Relaxed point defects in BiAl2S4 (P4/nnc)

Each is one defect in a periodic cell, named by the atoms that it adds and removes. Nearby atoms may have rearranged, and its site needn't be the most stable one. Unless it was free, the lattice is the bulk crystal's, which may come from another functional.

One Bi vacancy (Al16Bi7S32, charge -1), loosely relaxed in r2SCAN:
55
Lattice="7.6211 7.6211 0 -7.6211 7.6211 0 0 0 11.9434" pbc="T T T"
S 1.095 2.437 1.446
S -5.178 6.521 1.447
S 5.171 8.735 1.444
S -1.101 12.812 1.447
S -1.154 5.011 1.494
S 2.612 6.457 1.487
S -2.608 8.786 1.484
S 1.155 10.242 1.486
Bi -0.001 7.63 1.582
Al -3.918 7.637 2.944
Al 3.925 7.599 2.947
Al -0.021 3.691 2.955
Al 0.016 11.553 2.951
S 1.206 4.923 4.439
S -2.692 6.406 4.43
S 2.693 8.816 4.436
S -1.199 10.31 4.437
Bi -3.806 11.425 4.381
Bi 3.808 11.424 4.409
S -1.251 2.587 4.498
S 5.026 6.369 4.489
S -5.014 8.866 4.493
S 1.252 12.65 4.494
Al -0.002 3.768 5.966
Al -3.844 7.61 5.963
Al 3.85 7.613 5.965
Al 0.003 11.47 5.963
S 1.248 2.585 7.43
S -5.022 6.37 7.44
S 5.019 8.868 7.437
S -1.251 12.646 7.432
S -1.205 4.924 7.497
S 2.698 6.407 7.498
S -2.688 8.816 7.491
S 1.202 10.309 7.491
Bi 3.806 11.429 7.521
Bi -3.807 11.422 7.556
Al 0.023 3.69 8.976
Al -3.924 7.605 8.983
Al 3.921 7.641 8.983
Al -0.015 11.548 8.976
S 1.155 5.009 10.438
S -2.613 6.459 10.444
Bi -0.005 7.627 10.354
S 2.609 8.787 10.442
S -1.154 10.239 10.442
S -1.097 2.438 10.487
S 5.18 6.525 10.486
S -5.17 8.738 10.482
S 1.097 12.813 10.476
Bi -0.018 0.025 11.935
Al 0.002 3.77 11.939
Al -3.859 7.624 11.937
Al 3.849 7.624 11.937
Al 0.001 11.491 11.935

One Bi vacancy (Al16Bi7S32, charge -2, atomic moments summing to 0.7 μB), loosely relaxed in r2SCAN:
55
Lattice="7.6211 7.6211 0 -7.6211 7.6211 0 0 0 11.9434" pbc="T T T"
Al 0.085 3.789 0.043
Al -3.832 7.534 0.042
Al 3.833 7.706 0.042
Al -0.084 11.459 0.041
S 1.253 2.604 1.496
S -1.156 5.032 1.485
S -5.01 6.361 1.496
S 2.587 6.461 1.48
S -2.588 8.782 1.477
S 5.011 8.88 1.496
S 1.156 10.213 1.48
S -1.251 12.642 1.497
Bi 0 7.623 1.585
Al 0.049 3.76 2.938
Al -3.852 7.569 2.932
Al 3.855 7.671 2.932
Al -0.051 11.478 2.937
Bi -3.811 11.428 4.379
Bi 3.811 11.427 4.369
S -1.22 2.641 4.476
S 1.226 4.991 4.471
S -2.629 6.39 4.468
S 4.969 6.397 4.467
S -4.968 8.837 4.47
S 2.629 8.844 4.471
S -1.226 10.245 4.47
S 1.222 12.593 4.473
Al -0.002 3.817 5.952
Al -3.801 7.616 5.953
Al 3.8 7.614 5.953
Al 0.001 11.42 5.951
S 1.226 2.631 7.443
S 4.981 8.845 7.446
S -1.23 12.602 7.444
S -1.217 4.984 7.467
S -4.981 6.389 7.45
S 2.639 6.4 7.473
S -2.637 8.832 7.469
S 1.213 10.25 7.463
Bi -3.812 11.426 7.48
Bi 3.809 11.427 7.487
Al 0.015 3.796 8.964
Al -3.822 7.605 8.971
Al 3.822 7.635 8.972
Al -0.014 11.44 8.962
S 1.196 5.044 10.432
S -2.577 6.417 10.435
Bi 0.001 7.622 10.372
S 2.58 8.825 10.437
S -1.196 10.2 10.435
S -1.139 2.595 10.47
S 5.025 6.476 10.472
S -5.023 8.765 10.474
S 1.14 12.647 10.464
Bi 0.001 0.001 10.732

One Al vacancy (Al15Bi8S32, charge +1), loosely relaxed in r2SCAN:
55
Lattice="7.6211 7.6211 0 -7.6211 7.6211 0 0 0 11.9434" pbc="T T T"
Al 3.889 7.562 0.017
Al 0.241 3.842 0.184
S -6.161 6.994 0.701
S 1.318 10.269 1.388
S 2.534 6.469 1.508
S -2.763 8.679 1.5
S -1.229 12.562 1.49
S -1.034 5.059 1.614
Bi 0.023 7.617 1.615
S 5.145 8.658 1.61
S 1.339 2.646 1.783
Bi 7.117 7.168 2.781
Bi -3.693 10.56 2.911
Al 0.08 11.306 2.914
Al 3.695 7.632 3.057
Al 0.146 3.946 3.2
S -1.205 10.129 4.321
S 4.97 6.336 4.423
S 1.075 12.733 4.358
Bi -3.606 4.071 4.466
S 2.622 8.834 4.548
S -1.215 2.734 4.59
S -2.376 6.359 4.57
S 1.37 5.001 4.753
S -4.819 9.188 4.804
Al -3.541 7.619 5.918
Al -0.147 11.481 5.862
Al 3.828 7.628 6.016
Al -0.072 3.958 6.139
Bi 3.462 3.539 6.674
S 1.151 10.26 7.267
S -4.889 6.511 7.404
S -1.433 12.509 7.365
S 2.749 6.307 7.509
S 4.999 8.865 7.513
S -2.55 8.985 7.48
S 1.131 2.603 7.56
Bi 3.706 11.455 7.585
S -1.263 4.981 7.745
Al -0.143 11.335 8.788
Al -3.748 7.729 8.936
Al 3.916 7.529 8.994
Al 0.04 3.809 9.169
S 1.201 12.552 10.147
S -4.984 9.126 10.238
Bi -7.299 7.599 10.348
Bi -0.018 7.624 10.448
S 5.212 6.453 10.525
S 2.631 8.71 10.474
S -1.162 10.202 10.479
S 1.283 5.068 10.557
S -2.765 6.567 10.609
S -0.959 2.499 10.731
Al 0.146 11.475 11.814
Al -4.144 7.863 11.902

One Al vacancy (Al15Bi8S32, charge -1), loosely relaxed in r2SCAN:
55
Lattice="7.6211 7.6211 0 -7.6211 7.6211 0 0 0 11.9434" pbc="T T T"
Al 0.01 3.824 0.01
S 1.249 2.639 1.497
S -1.232 4.993 1.506
S 2.58 6.439 1.492
Bi -7.4 7.603 1.497
S 5.04 8.806 1.493
S 1.12 10.163 1.479
S -1.121 12.717 1.488
S -5.103 6.382 1.62
Bi -0.234 7.663 1.632
S -2.537 8.864 1.595
Al -3.814 7.631 2.932
Al 3.812 7.617 2.948
Al 0.001 3.804 2.982
Al 0.005 11.438 2.982
Bi -3.804 3.804 4.386
Bi -3.812 11.425 4.404
S -1.201 2.595 4.471
S 1.214 5.004 4.472
S -2.644 6.39 4.471
S 4.988 6.394 4.473
S 2.634 8.835 4.475
S -4.981 8.851 4.482
S -1.224 10.266 4.486
S 1.242 12.585 4.499
Al 0.001 3.802 5.951
Al -3.81 7.618 5.97
Al 3.812 7.614 5.97
Al -0.002 11.423 5.986
S -1.238 4.965 7.44
S 1.227 2.648 7.45
S -4.977 6.393 7.469
S 2.636 6.395 7.467
S 4.99 8.837 7.463
S -2.64 8.853 7.458
S 1.204 10.219 7.466
Bi -3.805 11.427 7.534
S -1.211 12.627 7.468
Bi 3.809 11.427 7.557
Al -0.003 3.817 8.956
Al -3.799 7.627 9.009
Al 3.813 7.617 8.991
Al -0.001 11.424 8.956
S -2.507 6.382 10.321
Bi -7.383 7.663 10.305
S -5.076 8.868 10.339
S 1.126 5.094 10.449
S 5.042 6.437 10.446
Bi -0.217 7.603 10.447
S 2.583 8.803 10.446
S -1.245 10.258 10.443
S 1.236 12.611 10.431
S -1.115 2.542 10.462
Al 3.813 7.617 11.941
Al -0.005 11.443 11.928

One Al vacancy (Al15Bi8S32, charge -3), loosely relaxed in r2SCAN:
55
Lattice="7.6211 7.6211 0 -7.6211 7.6211 0 0 0 11.9434" pbc="T T T"
Al 3.81 7.623 0.049
Al 0 3.817 0.058
Al -3.802 7.628 0.127
S -5.079 6.316 1.364
S -2.531 8.954 1.354
S 1.219 2.622 1.526
S -1.221 5.004 1.531
S 2.591 6.434 1.496
S 5.026 8.815 1.497
S 1.162 10.2 1.456
S -1.161 12.669 1.459
Bi -7.353 7.517 1.585
Bi -0.269 7.731 1.56
Al -0.001 3.81 3.019
Al 3.81 7.621 2.98
Al -0.002 11.43 2.957
Bi -3.705 4.075 4.394
S -1.188 10.2 4.445
Bi -3.918 11.159 4.384
S 1.188 12.66 4.442
S -1.235 2.643 4.515
S 1.235 4.974 4.514
S 4.995 6.401 4.465
S 2.62 8.831 4.468
S -2.5 6.346 4.598
S -5.122 8.892 4.597
Al -3.814 7.617 5.84
Al 3.808 7.616 5.919
Al 0.001 11.431 5.908
Al 0 3.808 6.003
S -4.979 6.406 7.449
S -2.646 8.831 7.443
S 1.234 10.261 7.403
S -1.233 12.599 7.405
S 1.207 2.631 7.521
Bi -3.814 3.855 7.523
S -1.208 4.984 7.522
S 2.649 6.392 7.464
S 4.97 8.845 7.457
Bi -3.808 11.382 7.533
Al 0.003 11.432 8.891
Al 0.002 3.81 9.012
Al -3.813 7.622 8.959
Al 3.81 7.624 8.96
Bi -7.573 7.629 10.386
Bi -0.047 7.621 10.391
S -1.171 10.227 10.383
S 1.171 12.643 10.385
S -1.164 2.581 10.503
S 1.166 5.047 10.499
S -2.598 6.451 10.464
S 5.037 6.459 10.456
S -5.021 8.795 10.471
S 2.584 8.79 10.458
Al -0.001 11.435 11.907

One Al vacancy (Al15Bi8S32, charge -2, atomic moments summing to 0.7 μB), loosely relaxed in r2SCAN:
55
Lattice="7.6211 7.6211 0 -7.6211 7.6211 0 0 0 11.9434" pbc="T T T"
Al -0.003 11.444 0.004
S 1.248 2.644 1.478
S -1.233 4.989 1.485
S 2.593 6.429 1.487
Bi -7.381 7.587 1.541
S 5.027 8.816 1.486
S 1.13 10.174 1.496
S -1.131 12.706 1.506
S -5.089 6.347 1.605
Bi -0.246 7.676 1.556
S -2.549 8.897 1.595
Al -3.811 7.619 2.891
Al 3.812 7.62 2.936
Al 0.006 3.811 2.957
Al 0.002 11.435 2.994
S -1.209 2.612 4.449
Bi -3.816 3.823 4.388
Bi -3.805 11.408 4.396
S 1.222 5 4.455
S -2.643 6.392 4.465
S 4.982 6.396 4.47
S -4.975 8.841 4.471
S 2.639 8.837 4.476
S -1.217 10.264 4.512
S 1.226 12.591 4.519
Al 0.004 3.804 5.93
Al -3.809 7.613 5.97
Al 3.812 7.614 5.97
Al 0.001 11.425 6.009
S 1.219 2.642 7.427
S -1.225 4.968 7.419
Bi -3.805 3.821 7.55
S -4.973 6.392 7.474
S 2.642 6.396 7.469
S -2.641 8.84 7.467
S 4.985 8.837 7.463
S 1.211 10.231 7.489
Bi -3.815 11.407 7.544
S -1.219 12.619 7.484
Al 0.002 3.815 8.944
Al -3.806 7.621 9.048
Al 3.813 7.62 9.002
Al -0.002 11.432 8.982
S -2.529 6.347 10.331
S -5.069 8.897 10.345
S -1.126 2.553 10.443
S 1.136 5.085 10.433
Bi -0.235 7.587 10.39
Bi -7.371 7.677 10.39
S 5.033 6.43 10.452
S 2.599 8.816 10.453
S -1.245 10.266 10.461
S 1.237 12.611 10.454
Al 0.008 3.823 11.935
Al 3.813 7.62 11.941

One S vacancy (Al16Bi8S31, charge +2), loosely relaxed in r2SCAN:
55
Lattice="7.6211 7.6211 0 -7.6211 7.6211 0 0 0 11.9434" pbc="T T T"
Al -3.749 7.543 0.038
Al 3.857 7.574 0.009
S -1.38 5.258 1.5
S -4.98 6.37 1.51
S 2.571 6.411 1.456
Bi 0.086 7.779 1.477
S 5.078 8.738 1.514
S -2.573 8.834 1.467
S 1.248 10.306 1.49
S -1.121 12.741 1.495
Bi -0.016 15.119 1.625
Al -3.688 7.545 2.948
Al 3.804 7.548 2.97
Al 0.037 11.458 3.022
Al -0.716 4.72 3.535
S -1.231 2.731 4.401
S -2.46 6.263 4.402
Bi -3.782 11.359 4.423
S 4.988 6.312 4.452
S -4.82 8.692 4.514
S 2.595 8.736 4.499
S -1.241 10.258 4.458
Bi 3.696 11.219 4.459
S 1.227 12.621 4.521
S 1.173 5.133 4.61
Al 0.056 3.725 6.007
Al -3.597 7.517 6.002
Al 3.821 7.506 5.98
Al -0.014 11.427 5.988
S -1.238 4.91 7.435
S -4.849 6.287 7.426
S 5.061 8.738 7.411
S 1.255 2.525 7.478
S 2.679 6.3 7.52
S -2.48 8.741 7.516
S 1.19 10.223 7.474
Bi -3.754 11.368 7.547
S -1.242 12.634 7.452
Bi 3.862 11.287 7.561
Al 0 3.727 8.909
Al -3.726 7.498 8.935
Al 3.908 7.555 8.948
Al -0.007 11.461 8.932
Bi 0.182 7.77 10.267
S -1.379 2.641 10.364
S -4.92 8.682 10.442
S 2.695 8.807 10.429
S 1.209 12.724 10.405
Bi 0.035 15.2 10.389
S 0.985 5.071 10.472
S -2.461 6.331 10.519
S 5.097 6.383 10.475
S -1.152 10.269 10.476
Al -0.982 4.559 11.391
Al 0.068 11.488 11.914

One S vacancy (Al16Bi8S31, charge -2), loosely relaxed in r2SCAN:
55
Lattice="7.6211 7.6211 0 -7.6211 7.6211 0 0 0 11.9434" pbc="T T T"
Al -3.791 7.582 0.002
Al 3.813 7.647 0.015
Al -0.117 11.38 0.051
Al 0.031 3.817 0.214
S -1.412 5.172 1.499
S -5.033 6.419 1.476
S 2.592 6.448 1.497
S -2.599 8.814 1.484
S 4.999 8.869 1.49
S 1.183 10.175 1.481
S -1.448 12.334 1.542
Bi 0.145 0.298 1.574
Bi -0.058 7.576 1.57
Al 0.068 3.83 2.737
Al -3.808 7.586 2.947
Al 3.841 7.633 2.96
Al -0.075 11.346 2.953
S -1.166 2.676 4.366
Bi -3.775 3.799 4.359
S 1.267 4.963 4.386
S -4.986 8.849 4.437
Bi -3.759 11.428 4.353
S 1.21 12.545 4.43
S -2.638 6.404 4.486
S 5.006 6.403 4.477
S 2.657 8.843 4.478
S -1.208 10.164 4.544
Al 0.036 3.818 5.899
Al -3.834 7.63 5.953
Al 3.826 7.62 5.969
Al 0.032 11.4 5.966
S -1.174 4.989 7.432
S -2.637 8.848 7.435
S 1.23 2.661 7.455
Bi -3.771 3.829 7.494
S -4.989 6.406 7.465
S 2.641 6.404 7.462
S 4.995 8.848 7.469
S 1.267 10.257 7.475
Bi -3.793 11.435 7.523
S -1.19 12.593 7.455
Al 0.012 3.829 9.006
Al -3.799 7.639 8.96
Al 3.812 7.629 8.979
Al 0.026 11.425 8.985
S -2.577 6.417 10.416
Bi 0.018 7.583 10.395
S -1.194 10.158 10.398
S -1.176 2.685 10.532
S 1.19 5.027 10.528
S 5.008 6.451 10.466
S -4.962 8.829 10.465
S 2.578 8.82 10.453
S 1.134 12.609 10.527
Bi 0.013 0.06 10.599

One S vacancy (Al16Bi8S31, charge -4), loosely relaxed in r2SCAN:
55
Lattice="7.6211 7.6211 0 -7.6211 7.6211 0 0 0 11.9434" pbc="T T T"
Al 0.19 3.805 0.025
Al 3.856 7.739 0.036
Al -0.1 11.486 0.032
Al -3.822 7.412 0.056
S 2.608 6.454 1.441
S -1.096 5.02 1.486
S -4.856 6.113 1.524
S -2.557 8.649 1.5
S 4.931 8.955 1.537
S 1.127 10.217 1.475
S -1.3 12.609 1.507
Bi 1.686 2.292 1.599
Bi 0.015 7.588 1.57
Al 3.813 7.671 2.931
Al -0.124 11.424 2.938
Al 0.002 3.724 3.008
Al -3.814 7.425 2.958
Bi 3.528 3.693 4.083
S 4.869 6.342 4.426
S -1.311 10.184 4.425
Bi 3.732 11.362 4.39
S -1.325 2.638 4.545
S -2.573 6.267 4.495
S -4.931 8.649 4.54
S 2.546 8.796 4.482
S 1.13 12.544 4.492
S 1.114 5.049 4.553
Al 3.742 7.543 5.939
Al -0.122 11.35 5.932
Al -0.093 3.823 6
Al -3.696 7.502 6.004
S 4.93 8.792 7.417
S -1.315 12.539 7.431
S 1.118 2.619 7.465
Bi 3.711 3.731 7.485
S -1.324 4.981 7.489
S -4.945 6.32 7.471
S 2.608 6.356 7.489
S -2.578 8.761 7.491
S 1.12 10.198 7.452
Bi 3.721 11.345 7.526
Al -0.058 3.821 8.979
Al -3.751 7.52 8.981
Al 3.803 7.588 8.975
Al -0.084 11.421 8.962
S 1.179 5.117 10.359
Bi -0.012 7.636 10.379
S 2.573 8.832 10.421
S 1.112 12.611 10.424
Bi 0.017 0.042 10.47
S -1.156 2.65 10.503
S -2.522 6.327 10.454
S 5.017 6.502 10.485
S -4.939 8.658 10.465
S -1.25 10.205 10.468

One S vacancy (Al16Bi8S31, charge +1, atomic moments summing to 0.6 μB), loosely relaxed in r2SCAN:
55
Lattice="7.6211 7.6211 0 -7.6211 7.6211 0 0 0 11.9434" pbc="T T T"
Al -3.742 7.568 0.038
Al 3.887 7.596 0.023
Al -0.061 11.493 0.043
S -1.406 5.234 1.491
S -4.997 6.417 1.496
S 2.589 6.422 1.454
Bi 0.113 7.798 1.498
S -2.552 8.835 1.475
S 5.05 8.813 1.52
S 1.237 10.284 1.485
S -1.278 12.593 1.54
Bi 0.153 0.308 1.582
Al -3.686 7.544 2.935
Al 3.846 7.55 2.958
Al -0.043 11.447 2.983
Al -0.72 4.681 3.507
S -1.242 2.715 4.414
S -2.469 6.24 4.386
Bi 3.661 11.204 4.447
Bi -3.736 11.338 4.402
S 5.001 6.306 4.46
S -4.804 8.685 4.52
S 2.6 8.71 4.496
S -1.237 10.211 4.497
S 1.213 12.571 4.505
S 1.169 5.114 4.576
Al 0.064 3.722 5.99
Al -3.584 7.493 5.992
Al 3.822 7.485 5.979
Al -0.001 11.398 5.997
S -1.231 4.919 7.409
S -4.84 6.276 7.427
S 5.053 8.729 7.405
S 1.252 2.527 7.472
S 2.692 6.279 7.529
S -2.458 8.719 7.498
S 1.206 10.223 7.504
Bi -3.736 11.345 7.537
Bi 3.868 11.281 7.545
S -1.233 12.61 7.458
Al -0.009 3.734 8.896
Al -3.704 7.49 8.929
Al 3.919 7.543 8.959
Al 0.003 11.465 8.969
S -1.431 2.666 10.312
Bi 0.186 7.781 10.274
S -4.882 8.697 10.413
S 2.702 8.802 10.426
S 0.981 5.049 10.473
S -2.451 6.34 10.522
S 5.114 6.401 10.49
Bi -7.562 7.616 10.455
S -1.164 10.231 10.458
S 1.151 12.715 10.477
Al -0.989 4.543 11.387

One S vacancy (Al16Bi8S31, charge -1, atomic moments summing to 0.6 μB), loosely relaxed in r2SCAN:
55
Lattice="7.6211 7.6211 0 -7.6211 7.6211 0 0 0 11.9434" pbc="T T T"
Al 3.816 7.636 0.011
Al -0.08 11.408 0.047
Al -0.02 3.767 0.168
S -1.345 5.12 1.488
S 2.601 6.444 1.5
S -5.06 6.475 1.484
S -2.586 8.818 1.482
S 4.994 8.87 1.487
S 1.179 10.177 1.488
S -1.314 12.501 1.533
Bi 0.101 0.352 1.551
Bi -0.024 7.595 1.578
Al 0.009 3.761 2.778
Al -3.802 7.611 2.96
Al 3.835 7.633 2.976
Al -0.04 11.391 2.966
S -1.195 2.625 4.4
Bi -3.796 3.798 4.38
S 1.252 4.91 4.357
S -4.984 8.863 4.442
Bi -3.75 11.434 4.38
S -2.642 6.402 4.481
S 5.012 6.41 4.48
S 2.644 8.84 4.487
S -1.197 10.193 4.522
S 1.227 12.572 4.459
Al 0.032 3.79 5.904
Al -3.834 7.628 5.956
Al 3.826 7.618 5.975
Al 0.032 11.408 5.975
S -1.173 4.978 7.431
S -2.639 8.844 7.444
S 1.235 2.638 7.453
Bi -3.776 3.824 7.513
S -4.998 6.406 7.466
S 2.641 6.395 7.467
S 4.999 8.845 7.473
S 1.262 10.253 7.481
Bi -3.794 11.428 7.518
S -1.198 12.594 7.464
Al 0.017 3.807 8.987
Al -3.818 7.642 8.96
Al 3.816 7.622 8.973
Al 0.022 11.425 8.981
S -2.597 6.433 10.431
Bi 0.017 7.575 10.407
S -1.173 10.162 10.427
Bi -0.001 0.031 10.482
S -1.179 2.614 10.488
S 1.18 4.983 10.543
S 5.037 6.45 10.465
S -5.015 8.831 10.463
S 2.581 8.803 10.455
S 1.134 12.648 10.506
Al -3.805 7.613 11.942

One S vacancy (Al16Bi8S31, charge -3, atomic moments summing to 0.6 μB), loosely relaxed in r2SCAN:
55
Lattice="7.6211 7.6211 0 -7.6211 7.6211 0 0 0 11.9434" pbc="T T T"
Al -3.785 7.435 0.038
Al 3.826 7.724 0.056
Al -0.108 11.493 0.05
Bi 1.418 2.053 1.441
S 2.595 6.411 1.446
S -1.104 5.013 1.485
S -4.848 6.138 1.492
S -2.559 8.691 1.495
S 1.124 10.222 1.486
S -1.295 12.632 1.524
Bi 0.005 7.592 1.575
S 4.891 8.944 1.557
Al -3.816 7.45 2.938
Al 3.783 7.637 2.941
Al -0.108 11.449 2.948
Al -0.036 3.64 2.97
Bi 3.662 3.695 4.273
S 4.876 6.317 4.442
Bi 3.732 11.358 4.381
S -1.349 2.602 4.549
S 1.15 4.938 4.491
S -2.59 6.273 4.471
S -4.939 8.682 4.518
S 2.544 8.772 4.505
S -1.283 10.203 4.46
S 1.145 12.573 4.497
Al -0.085 3.788 5.969
Al -3.717 7.505 5.976
Al 3.753 7.534 5.954
Al -0.082 11.385 5.955
S -1.29 5.002 7.438
S 4.946 8.778 7.426
S -1.311 12.566 7.442
S 1.133 2.602 7.46
S -4.947 6.321 7.461
S 2.635 6.328 7.506
S -2.569 8.755 7.459
S 1.147 10.245 7.486
Bi -3.876 11.338 7.476
Bi 3.76 11.352 7.521
Al -0.059 3.841 8.941
Al -3.729 7.506 8.954
Al 3.823 7.588 8.992
Al -0.07 11.461 8.989
S -1.267 2.695 10.421
S 1.175 5.09 10.357
S -2.509 6.328 10.439
Bi 0.004 7.643 10.373
S -4.894 8.693 10.427
S 2.576 8.823 10.425
S 5.06 6.529 10.516
S -1.234 10.214 10.467
S 1.082 12.681 10.466
Bi 0.038 0.186 10.668
Al 0.101 3.8 11.921

One interstitial Bi atom (Al16Bi9S32, charge +1), loosely relaxed in r2SCAN:
57
Lattice="7.6211 7.6211 0 -7.6211 7.6211 0 0 0 11.9434" pbc="T T T"
Bi -3.819 11.403 1.183
S 1.144 2.614 1.473
S -1.219 5.033 1.523
S -5.082 6.39 1.524
S 2.598 6.47 1.482
Bi -0.002 7.608 1.544
Bi 7.595 7.604 1.545
S -2.675 8.772 1.478
S 5.032 8.824 1.517
S 1.224 10.167 1.525
S -1.153 12.572 1.487
Al -0.023 3.852 3.044
Al -3.9 7.585 3.047
Al 3.853 7.627 3.043
Al 0.024 11.339 3.054
Bi 3.812 11.401 4.435
S -1.208 2.612 4.497
S 1.234 5.003 4.502
S -2.654 6.387 4.483
S 5.011 6.359 4.487
S -5.039 8.824 4.524
S 2.636 8.805 4.514
S -1.228 10.185 4.513
Bi -3.812 11.395 4.545
S 1.21 12.579 4.502
Al 0.024 3.791 6.003
Al -3.814 7.607 6.011
Al 3.815 7.56 6.01
Al -0.023 11.406 6.011
S 1.211 2.59 7.503
S -1.232 4.981 7.468
S -5.002 6.354 7.479
S 2.62 6.361 7.507
S -2.62 8.793 7.519
S 5.002 8.803 7.483
S 1.222 10.212 7.477
S -1.219 12.604 7.511
Bi 3.813 11.396 7.557
Bi -3.808 11.39 7.74
Al -0.028 3.774 8.952
Al -3.813 7.563 8.97
Al 3.788 7.604 8.965
Al 0.02 11.417 8.961
Bi -0.024 7.603 10.335
Bi -0.027 15.211 10.339
S 2.559 8.82 10.446
S -1.233 2.556 10.45
S 1.129 5.021 10.464
S -2.599 6.373 10.479
S 5.016 6.438 10.492
S -5.069 8.742 10.464
S -1.15 10.182 10.478
S 1.216 12.644 10.459
Al -0.109 3.835 11.913
Al -3.885 7.515 11.922
Al 3.828 7.703 11.918
Al 0.097 11.365 11.924

One interstitial Bi atom (Al16Bi9S32, charge +5), loosely relaxed in r2SCAN:
57
Lattice="7.6211 7.6211 0 -7.6211 7.6211 0 0 0 11.9434" pbc="T T T"
Al -3.93 7.644 0.047
Bi 6.858 8.308 0.018
Al -0.062 3.995 0.069
S 4.815 9.001 1.437
S 1.172 10.282 1.421
S 0.984 2.475 1.465
S 2.522 6.43 1.5
S -2.667 8.879 1.467
S -1.214 5.119 1.615
Bi -0.034 7.713 1.58
S -0.986 12.94 1.556
S -4.978 6.338 1.673
Al -0.029 11.382 2.944
Al -0.022 3.816 3.02
Al -3.577 7.573 3.03
Al 3.774 7.588 2.964
Bi -6.977 7.164 3.152
Bi -3.597 3.705 4.445
Bi 3.786 3.921 4.408
S -1.157 2.537 4.539
S 1.216 4.99 4.512
S 5.004 6.38 4.456
S -4.999 8.733 4.461
S 2.675 8.87 4.461
S -1.25 10.276 4.464
S 1.267 12.583 4.477
S -2.476 6.411 4.598
Al 0.014 3.819 6.027
Al -3.719 7.644 5.994
Al 3.787 7.6 5.967
Al -0.028 11.382 5.983
S 1.21 10.124 7.366
S 1.252 2.602 7.526
S -1.24 4.939 7.537
S -4.928 6.357 7.504
S 2.619 6.395 7.484
S 5.065 8.767 7.461
S -2.621 8.872 7.511
S -1.109 12.654 7.523
Bi 3.73 3.849 7.573
Bi 3.911 11.207 7.557
Bi 0.532 14.66 8.842
Al 0.052 11.228 8.938
Al 0.042 3.828 9.025
Al 3.783 7.64 8.981
Al -3.714 7.655 9.038
S 1.287 12.621 10.305
Bi -0.085 7.649 10.405
S -5.279 8.631 10.405
S 2.486 8.856 10.374
S -1.365 2.772 10.543
S 1.187 5.075 10.502
S 5.082 6.603 10.547
S -1.235 10.292 10.502
S -2.65 6.438 10.57
Al 3.578 7.68 11.924
Al -0.018 11.565 11.93

One interstitial Bi atom (Al16Bi9S32, charge -1, atomic moments summing to 1.4 μB), loosely relaxed in r2SCAN:
57
Lattice="7.6211 7.6211 0 -7.6211 7.6211 0 0 0 11.9434" pbc="T T T"
S 1.24 2.579 1.411
S -5.035 6.367 1.414
S 2.613 6.495 1.443
S 5.051 8.868 1.405
S 1.132 10.239 1.441
S -1.236 12.671 1.425
S -1.127 5.011 1.461
Bi -7.615 7.619 1.479
Bi 0.002 7.627 1.518
S -2.617 8.759 1.453
Al 0.126 3.817 2.927
Al -3.795 7.493 2.921
Al 3.795 7.756 2.911
Al -0.115 11.414 2.924
Bi -3.796 3.819 4.37
S 1.27 5.074 4.413
S -2.524 6.377 4.415
S 5.018 6.638 4.435
S -5.048 8.588 4.445
S 2.53 8.884 4.403
S -1.239 10.14 4.413
Bi -3.796 11.411 4.362
S 1.009 12.646 4.448
S -0.991 2.582 4.451
Bi -0.01 15.227 4.718
Al 0.09 3.893 5.928
Al -3.727 7.534 5.931
Al 3.711 7.707 5.919
Al -0.072 11.333 5.927
S 1.241 2.663 7.419
Bi -3.799 3.81 7.445
Bi 3.815 3.815 7.438
S -1.187 5.042 7.396
S -4.946 6.378 7.428
S 2.584 6.428 7.402
S -2.597 8.821 7.404
S 4.947 8.858 7.408
S 1.206 10.202 7.404
S -1.231 12.571 7.406
Al 0.005 3.847 8.898
Al -3.782 7.626 8.912
Al 3.778 7.624 8.901
Al 0.006 11.403 8.896
Bi -0.006 0.01 10.143
Bi 0.002 7.629 10.327
S -1.18 2.621 10.36
S 1.194 5.053 10.405
S -2.572 6.429 10.409
S 5.012 6.439 10.359
S -5.014 8.803 10.376
S 2.584 8.828 10.406
S -1.195 10.209 10.403
S 1.173 12.646 10.359
Al 0.017 3.789 11.875
Al -3.838 7.602 11.879
Al 3.845 7.644 11.869
Al -0.022 11.473 11.872

One interstitial Bi atom (Al16Bi9S32, charge -3), loosely relaxed in r2SCAN:
57
Lattice="7.6211 7.6211 0 -7.6211 7.6211 0 0 0 11.9434" pbc="T T T"
Al 3.913 7.629 0.018
Al -3.869 8.048 0.108
Al 0.076 11.312 0.064
S -1.412 5.08 1.421
S 5.11 8.904 1.44
Bi -4.097 10.601 1.399
S 2.938 6.352 1.548
S -5.002 6.622 1.514
S 1.307 10.097 1.496
S 0.784 2.593 1.556
Bi 0.226 7.416 1.602
S -2.122 8.55 1.587
S -1.152 12.413 1.597
Bi 0.019 15.012 1.577
Al -0.292 3.971 3.043
Al 4.021 7.68 2.999
Al -3.892 8.022 2.979
Al -0.007 11.071 3.092
Bi 3.938 3.948 4.357
S 0.722 5.371 4.404
S -2.839 6.465 4.435
Bi 3.7 11.527 4.418
S 5.278 6.565 4.488
S 2.739 8.82 4.463
S 1.065 12.503 4.515
S -1.361 2.694 4.553
S -5.062 8.998 4.644
S -0.695 9.563 4.563
Al -0.13 4.027 5.933
Al 3.946 7.63 5.944
Al -3.888 7.665 5.994
Al 0.014 11.106 5.977
S 1.108 2.76 7.363
S 2.727 6.409 7.417
S -1.169 12.412 7.438
S -5.052 6.382 7.49
S -2.622 8.767 7.504
S 5.023 8.879 7.5
Bi -3.803 11.369 7.481
Bi -3.839 3.839 7.568
S -1.317 5.101 7.553
S 1.305 10.13 7.574
Al -0.074 3.802 8.933
Al 3.83 7.612 8.949
Al -3.852 7.61 8.973
Al 0.038 11.351 8.991
S -5.18 8.829 10.305
S -1.287 2.538 10.371
S 5.039 6.397 10.434
Bi -0.027 7.537 10.391
Bi -0.002 15.166 10.37
S 1.08 4.949 10.511
S 2.614 8.742 10.48
S -1.127 10.143 10.502
S 1.195 12.601 10.499
S -2.678 6.62 10.6
Al -0.265 3.795 11.924
